Relaxed crystal structures

Ti3Sb (Pm-3n), relaxed in r2SCAN:
{"group": "Pm-3n", "cell": {"a": 5.227}, "sites": [["Ti", "6c", 0.25, 0, 0.5], ["Sb", "2a", 0, 0, 0]]}

Fe12As5 (R32), relaxed in r2SCAN:
{"group": "R32", "cell": {"a": 6.783, "c": 16.659}, "sites": [["Fe", "3a", 0, 0, 0], ["Fe", "6c", 0, 0, 0.3851], ["Fe", "9e", 0.7621, 0, 0.5], ["Fe", "18f", 0.0175, 0.2695, 0.7541], ["As", "6c", 0, 0, 0.1415], ["As", "9d", 0.6549, 0, 0]]}

VSi2 (P6422), relaxed in r2SCAN:
{"group": "P6_422", "cell": {"a": 4.53, "c": 6.325}, "sites": [["V", "3c", 0.5, 0, 0], ["Si", "6i", 0.1626, 0.3252, 0]]}

TiSi2 (P6422), relaxed in r2SCAN:
{"group": "P6_422", "cell": {"a": 4.708, "c": 6.555}, "sites": [["Ti", "3c", 0.5, 0, 0], ["Si", "6i", 0.1615, 0.323, 0]]}

FeSb (P63/mmc), relaxed in r2SCAN:
{"group": "P6_3/mmc", "cell": {"a": 4.087, "c": 5.107}, "sites": [["Fe", "2a", 0, 0, 0], ["Sb", "2c", "1/3", "2/3", 0.25]]}

Mn2B3 (Cmcm), relaxed in r2SCAN:
{"group": "Cmcm", "cell": {"a": 2.989, "b": 18.257, "c": 2.992}, "sites": [["Mn", "4c", 0, 0.0708, 0.25], ["Mn", "4c", 0, 0.7951, 0.25], ["B", "4c", 0, 0.3808, 0.25], ["B", "4c", 0, 0.4759, 0.25], ["B", "4c", 0, 0.6704, 0.25]]}
